Relaxed structures: amorphous Ge50Si11Te39

A learned potential made each cell by melting and quenching, and DFT then relaxed it at 0 K.

A cell of the glass, with its volume free (Ge50Si11Te39), relaxed in r2SCAN+rVV10:
100
Lattice="14.2951 0 0 0 14.2951 0 0 0 14.2951" pbc="T T T"
Ge 1.761 5.107 0.521
Te 3.39 11.359 0.708
Ge 4.453 14.042 0.704
Te 9.759 10.429 0.789
Ge 6.108 10.552 0.887
Te 5.92 2.52 0.973
Ge 8.249 1.058 1.15
Te 12.78 1.552 1.339
Te 13.521 11.771 1.326
Te 2.096 0.851 1.491
Ge 11.593 3.989 1.587
Te 7.538 5.74 1.855
Ge 5.089 6.753 1.975
Te 1.497 8.605 2.463
Ge 12.152 13.613 2.625
Te 12.427 7.123 2.654
Si 5.409 8.982 2.793
Te 6.558 13.071 2.782
Ge 10.486 8.878 2.874
Te 1.34 4.735 3.063
Ge 5.059 3.138 3.368
Si 8.743 7.317 3.446
Ge 2.864 11.693 3.352
Ge 9.955 12.681 3.396
Ge 3.854 5.271 3.509
Si 0.455 11.913 3.528
Ge 8.681 1.921 3.6
Si 10.475 3.547 3.711
Ge 3.401 1.41 3.768
Si 3.385 9.429 3.908
Si 4.363 13.524 3.974
Ge 14.049 8.235 4.39
Ge 6.983 8.452 4.537
Ge 10.987 10.693 4.615
Te 13.895 14.074 4.553
Ge 9.665 5.546 4.78
Ge 6.844 2.819 4.983
Ge 13.402 10.521 4.957
Ge 7.609 12.747 5.237
Te 9.847 0.26 5.42
Te 11.945 2.545 5.487
Ge 4.18 6.257 5.723
Te 2 1.586 5.99
Ge 7.559 10.336 5.979
Ge 7.773 4.771 6.126
Ge 2.983 8.377 6.078
Si 6.428 6.734 6.162
Te 5.211 13.382 6.413
Si 0.747 7.529 6.488
Te 11.401 6.279 6.552
Ge 9.847 10.237 6.841
Ge 5.851 1.604 6.88
Te 0.735 5.039 6.902
Te 2.165 12.019 7.034
Ge 13.994 11.049 7.317
Ge 3.281 4.921 7.519
Ge 3.726 2.52 7.834
Si 3.588 10.022 7.785
Ge 6.028 10.026 7.899
Ge 10.216 8.089 8.013
Ge 9.449 12.297 8.301
Ge 6.286 7.597 8.379
Ge 14.235 8.843 8.36
Ge 7.923 3.947 8.467
Te 13.148 0.796 8.578
Te 7.73 1.312 8.6
Ge 13.543 12.58 9.222
Si 12.177 8.208 9.373
Te 4.35 6.213 9.62
Te 10.199 3.984 9.738
Ge 8.363 7.61 9.671
Te 7.221 11.509 9.843
Ge 5.835 3.821 9.886
Ge 2.64 1.676 9.979
Te 12.939 5.903 10.072
Te 3.918 13.671 10.192
Te 3.403 9.63 10.283
Si 1.13 8.461 10.441
Te 11.184 12.17 10.443
Ge 0.242 1.359 10.708
Ge 1.288 12.081 10.792
Ge 8.939 5.748 11.172
Ge 1.089 6.109 11.233
Ge 11.851 9.725 11.217
Ge 7.943 9.363 11.417
Te 3.705 2.837 12.125
Te 13.43 3.241 12.229
Te 6.891 4.567 12.171
Te 14.292 9.994 12.212
Ge 4.86 0.256 12.542
Te 0.339 13.881 12.58
Te 7.358 14.242 12.562
Ge 10.025 9.183 12.803
Te 6.008 8.728 12.974
Ge 11.579 1.329 13.176
Te 10.239 6.642 13.266
Te 14.173 6.417 13.668
Ge 1.541 2.792 13.803
Te 3.933 6.346 13.989
Te 9.714 3.145 14.105

A cell of the glass, with its volume free (Ge50Si11Te39), relaxed in r2SCAN+rVV10:
100
Lattice="14.3357 0 0 0 14.3357 0 0 0 14.3357" pbc="T T T"
Si 2.446 2.209 0.053
Te 12.478 10.041 0.171
Ge 11.348 7.671 0.309
Ge 10.949 0.58 0.465
Te 8.853 8.543 0.468
Te 5.156 6.245 0.736
Ge 0.5 5.752 0.779
Te 1.438 8.176 1.465
Ge 1.961 3.943 1.746
Si 7.54 13.855 1.698
Ge 7.167 3.223 1.823
Ge 12.585 6.084 1.82
Ge 5.077 13.861 1.755
Ge 10.905 4.346 1.892
Si 4.286 11.586 1.997
Ge 7.307 7.158 2.077
Ge 1.905 11.144 2.121
Ge 14.273 0.679 2.399
Ge 8.595 5.09 2.467
Si 4.054 4.899 2.587
Ge 11.866 0.694 2.737
Te 8.818 11.937 2.848
Te 8.46 1.353 3.131
Si 0.964 2.597 3.43
Si 0.623 12.836 3.356
Ge 5.471 3.229 3.547
Si 4.69 0.984 3.62
Ge 5.523 10.374 3.723
Ge 1.706 7.478 3.98
Te 12.3 7.381 4.084
Te 12.901 11.43 4.104
Ge 11.001 13.188 4.096
Te 11.499 2.939 4.162
Ge 6.561 8.122 4.333
Ge 2.597 1.42 4.632
Te 4.099 6.537 4.595
Ge 6.961 12.047 4.878
Ge 13.956 3.812 4.996
Te 8.515 4.622 5.096
Te 1.615 9.746 5.283
Te 9.648 9.67 5.28
Ge 14.289 6.267 5.389
Ge 1.599 13.687 5.377
Ge 5.646 14.079 5.408
Si 3.997 10.466 5.555
Ge 5.928 3.956 5.944
Ge 3.692 12.717 6.32
Te 9.881 13.92 6.325
Ge 8.6 11.569 6.674
Te 13.866 0.121 6.796
Te 2.941 2.725 6.877
Ge 9.53 6.331 6.938
Ge 11.144 8.261 6.974
Te 6.533 1.513 7.065
Ge 0.321 2.601 7.059
Te 5.36 9.251 7.259
Ge 14.172 6.771 8.015
Ge 9.684 2.81 8.191
Te 11.303 4.928 8.226
Te 7.305 6.431 8.3
Te 0.015 9.69 8.328
Te 2.538 6.559 8.486
Te 11.617 12.415 8.949
Te 3.508 12.614 8.898
Ge 9.174 11.369 9.137
Si 4.305 10.238 9.32
Te 0.159 3.822 9.391
Ge 7.989 4.241 9.529
Te 10.089 8.853 9.534
Ge 2.235 8.855 9.629
Te 5.613 3.225 9.997
Ge 12.41 10.17 10.078
Te 10.72 1.541 10.422
Ge 2.82 1.646 10.381
Ge 6.61 0.518 10.493
Te 0.588 0.092 10.718
Te 6.224 9.721 10.896
Ge 7.479 12.157 10.896
Ge 13.308 2.093 11.042
Te 8.602 5.279 11.912
Te 4.375 14.209 12.031
Te 12.051 6.773 12.199
Te 1.605 8.798 12.203
Ge 13.307 9.143 12.22
Te 2.747 3.64 12.336
Ge 9.557 2.927 12.392
Ge 5.619 4.638 12.387
Ge 3.358 11.316 12.499
Ge 7.757 1.317 12.586
Ge 0.109 5.302 12.636
Te 9.318 11.749 12.804
Si 13.397 3.143 13.267
Te 12.75 13.765 13.332
Ge 6.245 2.687 13.917
Ge 8.795 13.984 14.009
Ge 11.196 2.94 14.209
Te 1.656 12.452 14.16
Si 4.499 1.061 14.317
Ge 0.194 1.217 14.329
Te 5.176 10.469 14.267

A cell of the glass, with its volume free (Ge50Si11Te39), relaxed in r2SCAN+rVV10:
100
Lattice="14.155 0 0 0 14.155 0 0 0 14.155" pbc="T T T"
Te 9.421 1.29 0.093
Ge 2.62 13.895 0.084
Te 9.265 4.943 0.229
Ge 6.982 3.401 0.606
Ge 4.187 11.906 0.554
Ge 5.939 5.745 0.767
Ge 11.369 12.046 1.237
Te 4.42 1.585 1.257
Ge 0.878 2.855 1.349
Te 3.347 5.721 1.342
Ge 9.151 8.138 1.481
Te 0.575 0.286 1.852
Si 12.462 6.025 1.877
Te 12.58 3.507 2.027
Ge 2.209 8.429 2.105
Te 6.598 7.962 2.191
Ge 7.34 12.399 2.27
Ge 8.664 0.5 2.51
Te 9.363 10.574 2.737
Ge 2.89 3.258 2.77
Te 1.4 11.099 2.778
Ge 0.16 7.165 2.938
Ge 10.39 6.537 3.052
Te 7.499 2.875 3.223
Te 4.857 11.575 3.203
Ge 13.009 11.453 3.598
Te 10.69 13.907 3.97
Ge 9.328 4.57 4.291
Ge 13.401 9.041 4.32
Ge 2.756 1.452 4.636
Te 0.73 5.24 4.702
Te 3.178 8.581 4.848
Te 4.922 4.819 4.926
Ge 4.146 13.512 4.99
Te 11.259 7.748 5.348
Te 11.168 2.801 5.47
Te 6.604 14.101 5.712
Te 0.365 0.98 5.927
Ge 7.536 5.095 5.959
Te 7.586 7.663 6.032
Ge 13.569 12.546 5.989
Si 0.911 8.899 6.093
Si 4.006 2.804 6.319
Ge 13.085 6.107 6.403
Si 4.066 6.751 6.434
Ge 9.815 0.576 6.481
Ge 1.164 11.106 6.987
Ge 3.376 12.175 6.971
Si 5.965 1.894 7.227
Te 5.418 10.503 7.193
Si 11.78 4.359 7.362
Te 10.053 11.036 7.444
Ge 11.639 13.181 7.553
Ge 7.967 3.268 7.689
Ge 2.174 6.132 7.757
Ge 0.118 7.53 8.013
Ge 2.686 3.732 8.113
Ge 5.702 7.633 8.066
Ge 0.905 2.015 8.364
Te 10.038 5.805 8.414
Ge 13.025 3.192 9.04
Si 3.617 13.371 9.052
Si 5.454 0.651 9.171
Te 6.529 4.994 9.244
Te 0.303 10.526 9.373
Si 6.165 11.282 9.505
Te 7.539 13.411 9.605
Te 3.071 7.671 9.865
Si 9.882 10.351 9.886
Ge 1.691 0.328 9.958
Ge 4.218 4.063 10.057
Ge 12.027 13.378 10.054
Te 13.927 5.237 10.414
Te 11.383 8.436 10.412
Te 7.566 9.369 10.386
Ge 11.78 1.621 10.463
Si 0.148 12.753 10.513
Te 9.283 2.311 10.671
Ge 9.919 4.865 10.872
Te 4.06 11.648 10.864
Te 4.997 1.922 11.45
Ge 10.453 12.08 11.519
Ge 3.898 5.951 11.597
Ge 2.434 1.269 12.153
Ge 12.039 4.831 12.185
Ge 8.468 6.317 12.291
Ge 5.987 6.817 12.685
Te 12.547 2.226 12.926
Te 0.788 11.969 12.861
Ge 10.219 8.179 13.013
Ge 1.054 3.225 13.053
Ge 2.007 5.599 13.199
Te 0.468 7.799 13.213
Te 11.847 10.426 13.183
Ge 6.503 9.154 13.647
Te 3.852 9.481 13.637
Ge 12.233 6.729 13.743
Te 6.79 12.405 13.836
Ge 9.528 12.839 13.766
Ge 13.042 13.552 14.036

A cell of the glass, with its volume free (Ge50Si11Te39), relaxed in r2SCAN+rVV10:
100
Lattice="14.1836 0 0 0 14.1836 0 0 0 14.1836" pbc="T T T"
Te 13.22 3.732 0.02
Ge 12.954 1.109 0.085
Te 8.794 0.471 0.223
Te 7.279 5.696 0.194
Te 5.159 2.043 0.503
Te 11.545 8.766 0.529
Si 5.298 7.226 0.567
Te 7.409 10.705 0.701
Ge 12.658 11.174 0.815
Ge 0.803 10.778 1.384
Te 1.056 0.893 1.478
Si 3.678 5.798 1.55
Ge 10.949 0.617 1.653
Si 6.173 8.893 1.957
Ge 10.255 4.581 2.124
Ge 14.164 6.96 2.113
Ge 2.481 12.581 2.08
Ge 11.189 12.378 2.398
Ge 4.646 3.763 2.45
Ge 6.559 14.016 2.508
Si 8.073 5.547 2.609
Ge 9.19 10.988 2.65
Si 12.169 5.882 2.984
Si 0.345 9.15 3.042
Te 4.152 10.142 3.089
Ge 2.044 6.239 3.261
Ge 10.595 2.419 3.516
Si 7.456 7.658 3.464
Ge 6.632 4.132 3.917
Te 7.919 1.83 3.995
Ge 9.329 8.942 4.045
Te 2.97 2.667 4.119
Te 13.301 3.901 4.228
Ge 2.321 8.502 4.213
Si 11.312 7.651 4.312
Te 7.998 12.477 4.418
Te 0.095 12.87 4.473
Te 4.582 13.888 4.549
Ge 12.839 9.421 4.645
Si 12.019 11.669 4.609
Ge 1.585 4.719 5.201
Te 5.861 7.433 5.357
Ge 4.852 11.483 5.397
Te 9.55 4.453 5.99
Si 9.009 9.958 6.209
Te 11.853 0.859 6.322
Ge 6.547 4.885 6.435
Ge 10.911 6.649 6.439
Ge 1.987 9.072 6.632
Ge 10.634 11.728 6.63
Ge 6.665 10.407 6.752
Ge 12.069 3.441 6.864
Ge 13.683 9.089 6.942
Ge 1.039 12.762 6.894
Ge 2.987 11.285 6.998
Te 5.944 1.917 7.18
Ge 9.555 13.968 7.223
Te 1.876 1.007 7.448
Te 3.736 5.061 7.63
Te 13.218 6.602 7.731
Te 9.322 8.078 7.989
Ge 3.245 7.604 8.216
Ge 12.208 10.67 8.253
Te 6.838 12.424 8.442
Ge 8.209 2.177 8.718
Te 5.659 8.719 8.819
Si 13.851 12.289 8.836
Ge 13.642 2.477 8.875
Ge 3.56 11.835 9.344
Ge 4.847 1.885 9.547
Ge 3.106 0.107 9.591
Ge 12.942 0.199 9.682
Te 11.313 3.79 9.763
Ge 11.277 8.902 9.797
Ge 4.891 4.368 9.95
Te 7.541 4.735 9.922
Te 10.375 13.926 9.948
Te 1.79 7.24 10.335
Te 1.248 11.118 10.434
Ge 5.671 10.995 10.451
Te 1.249 3.22 10.801
Te 6.837 0.832 10.919
Te 9.162 10.073 11.062
Ge 1.793 0.802 11.623
Ge 3.727 5.986 11.581
Te 10.638 6.41 11.983
Ge 13.6 0.113 12.073
Te 10.171 2.481 12.134
Ge 7.488 3.157 12.248
Ge 12.751 8.067 12.306
Ge 9.938 12.433 12.278
Te 5.158 8.056 12.384
Te 12.646 11.806 12.434
Ge 9.1 8.378 13.289
Te 2.343 4.981 13.681
Ge 2.985 0.719 13.818
Ge 10.742 4.476 13.849
Te 1.874 9.224 13.758
Ge 0.39 7.025 13.866
Te 3.938 12.493 13.931

A cell of the glass, with its volume free (Ge50Si11Te39), relaxed in r2SCAN+rVV10:
100
Lattice="14.2046 0 0 0 14.2046 0 0 0 14.2046" pbc="T T T"
Ge 8.9 2.726 0.12
Te 9.26 9.214 0.19
Te 1.628 9.917 0.336
Te 2.117 13.946 0.451
Ge 11.038 3.777 0.791
Si 0.571 12.088 1.132
Te 9.117 12.718 1.077
Si 5.299 5.431 1.339
Ge 10.245 5.987 1.533
Ge 6.985 8.775 1.629
Te 5.141 2.897 1.672
Ge 12.007 7.704 1.804
Ge 6.805 13.929 1.782
Te 3.039 6.403 1.905
Ge 7.705 2.11 2.196
Ge 4.683 12.108 2.438
Te 11.676 0.124 2.914
Ge 11.264 2.739 3.033
Te 13.965 6.434 2.997
Ge 6.531 6.67 2.97
Te 11.203 9.772 3.244
Te 0.966 1.9 3.292
Ge 8.712 5.638 3.421
Te 6.854 10.637 3.477
Ge 0.68 11.805 3.531
Te 2.81 10.235 3.583
Ge 3.252 3.697 3.86
Ge 8.978 3.247 4.067
Si 13.166 2.994 4.489
Ge 3.809 13.646 4.464
Ge 13.183 10.502 4.77
Ge 1.324 13.846 4.8
Ge 6.076 8.054 5.084
Si 13.642 5.169 5.167
Te 8.555 13.795 5.2
Si 11.083 14.091 5.36
Te 4.512 1.798 5.544
Te 5.433 5.216 5.648
Te 8.763 7.313 5.556
Te 1.909 5.624 5.822
Te 0.086 8.736 6.292
Ge 12.441 1.7 6.361
Ge 2.456 10.106 6.428
Te 4.879 12.13 6.403
Ge 8.522 2.892 6.527
Te 11.992 12.045 6.53
Si 7.695 5.213 6.79
Te 11.856 5.862 6.787
Si 0.398 0.629 6.855
Ge 2.469 1.864 7.271
Ge 10.886 3.398 7.34
Te 8.032 10.306 7.39
Ge 7.417 12.968 7.565
Te 4.04 8.285 7.874
Ge 2.444 4.213 7.976
Si 3.816 12.658 8.668
Si 6.011 9.612 8.753
Te 1.544 11.599 8.84
Ge 0.105 13.816 9.049
Si 3.457 0.71 9.127
Ge 6.947 5.579 9.107
Te 9.413 0.553 9.168
Ge 4.668 4.467 9.278
Te 12.409 9.84 9.331
Te 0.319 4.139 9.437
Te 5.626 1.903 9.671
Ge 10.352 2.925 9.729
Ge 13.486 6.656 9.703
Te 9.438 7.941 9.991
Ge 12.459 12.432 10.134
Ge 6.724 7.824 10.208
Te 5.339 11.528 10.336
Te 1.41 8.28 10.576
Ge 8.516 4.317 10.691
Te 1.742 0.821 10.992
Te 8.966 11.486 11.018
Ge 10.51 13.654 11.333
Te 12.225 2.104 11.472
Te 3.41 4.415 11.578
Ge 10.879 9.657 11.582
Ge 9.913 6.062 11.752
Ge 12.378 6.032 11.985
Ge 14.014 11.975 12.023
Ge 2.952 6.888 12.192
Ge 5.376 7.574 12.341
Ge 2.328 12.592 12.299
Ge 5.153 2.165 12.546
Ge 14.18 9.536 12.495
Ge 7.251 3.579 12.66
Si 12.638 3.954 13.158
Te 6.541 14.078 13.176
Ge 9.191 0.413 13.359
Ge 7.593 11.259 13.393
Ge 6.536 5.784 13.528
Ge 13.23 7.615 13.73
Ge 8.817 6.683 13.852
Te 0.788 3.705 14.029
Ge 1.313 6.321 14.04
Te 5.102 9.481 14.137
Te 12.567 12.423 14.152

A cell of the glass, with its volume free (Ge50Si11Te39), relaxed in r2SCAN+rVV10:
100
Lattice="14.2523 0 0 0 14.2523 0 0 0 14.2523" pbc="T T T"
Ge 5.471 0.392 0.017
Te 5.824 12.052 0.104
Te 11.12 11.683 0.287
Ge 10.926 1.891 0.377
Te 2.767 7.333 0.422
Ge 6.005 5.195 0.62
Ge 3.936 3.797 0.776
Ge 7.983 9.081 0.796
Te 0.149 0.541 1.273
Ge 8.624 1.97 1.387
Ge 1.893 5.071 1.381
Ge 12.996 2.87 1.458
Te 9.945 5.371 1.588
Te 5.998 7.587 1.848
Te 12.143 8.395 1.835
Te 3.082 11.845 1.819
Ge 4.4 1.586 1.87
Si 7.781 4.171 1.986
Ge 9.611 7.856 2.289
Ge 7.739 11.489 2.297
Ge 7.812 14.203 2.763
Ge 2.332 0.75 2.958
Te 0.488 11.379 3.088
Ge 10.266 11.126 3.241
Te 11.446 13.516 3.674
Ge 1.316 4.739 3.776
Te 13.077 3.873 3.88
Te 5.896 1.339 4.058
Te 5.969 10.635 4.139
Ge 7.349 3.743 4.405
Si 9.315 0.238 4.595
Te 9.902 2.674 4.631
Te 2.872 8.524 4.636
Ge 1.495 13.227 4.56
Ge 9.185 7.959 4.716
Te 2.61 2.732 4.762
Te 5.392 6.105 5.109
Ge 6.813 8.376 5.129
Te 13.31 7.085 5.496
Ge 1.552 6.445 5.622
Te 10.273 10.108 5.693
Te 3.527 12.449 6.112
Te 9.986 6.104 6.317
Ge 12.885 11.924 6.365
Te 0.019 0.06 6.471
Te 8.112 13.641 6.597
Ge 2.509 9.997 6.757
Ge 7.605 4.191 7.084
Te 4.971 3.053 7.377
Ge 0.14 10.313 7.559
Ge 5.919 5.967 7.735
Si 13.153 8.248 7.729
Ge 2.496 0.165 7.823
Te 6.712 8.776 7.809
Si 1.831 5.678 8.004
Te 11.466 1.838 8.108
Te 0.851 3.327 8.094
Ge 10.665 8.043 8.285
Si 4.291 9.517 8.384
Te 11.329 11.978 8.659
Ge 9.551 0.068 8.806
Ge 3.899 5.827 9.247
Ge 0.326 7.089 9.239
Te 8.471 3.036 9.418
Te 4.787 11.716 9.458
Te 11.09 5.659 9.578
Ge 5.915 2.92 9.789
Ge 2.332 12.787 9.835
Ge 0.79 10.877 9.855
Ge 3.762 8.064 10.185
Te 5.551 0.475 10.422
Si 14.153 3.497 10.435
Ge 12.369 1.891 10.547
Si 13.317 5.663 10.644
Ge 1.485 8.657 10.734
Ge 12.945 11.833 10.742
Te 9.385 9.757 11.137
Ge 4.658 4.487 11.192
Te 8.37 5.801 11.601
Ge 12.937 14.094 11.809
Te 8.942 13.771 11.918
Te 5.414 8.43 12.175
Ge 2.374 13.414 12.277
Si 4.073 0.815 12.406
Te 10.881 3.234 12.354
Ge 11.868 10.228 12.382
Ge 1.056 2.98 12.471
Si 6.035 5.96 12.534
Si 3.437 3.09 12.722
Si 0.627 0.647 12.951
Ge 13.315 6.318 12.953
Ge 9.07 7.904 13.017
Ge 0.865 8.008 13.02
Ge 8.521 11.387 13.197
Te 7.205 2.191 13.434
Ge 2.817 11.185 13.43
Ge 11.061 14.012 13.359
Ge 11.541 7.932 13.559
Te 0.211 10.372 13.929
Ge 14.249 4.392 14.215
